Relaxed crystal structures

PdTe (R-3m), relaxed in r2SCAN+rVV10:
{"group": "R-3m", "cell": {"a": 4.031, "c": 20.194}, "sites": [["Pd", "6c", 0, 0, 0.3729], ["Te", "6c", 0, 0, 0.2354]]}

Pd2Te2I (P-3m1), relaxed in r2SCAN+rVV10:
{"group": "P-3m1", "cell": {"a": 4.094, "c": 9.103}, "sites": [["Pd", "2d", "1/3", "2/3", 0.0864], ["Te", "2d", "1/3", "2/3", 0.7893], ["I", "1b", 0, 0, 0.5]]}

Pd2Te2I (Cmmm), relaxed in r2SCAN+rVV10:
{"group": "Cmmm", "cell": {"a": 5.917, "b": 10.53, "c": 4.053}, "sites": [["Pd", "4e", 0.25, 0.25, 0], ["Te", "4j", 0, 0.347, 0.5], ["I", "2a", 0, 0, 0]]}
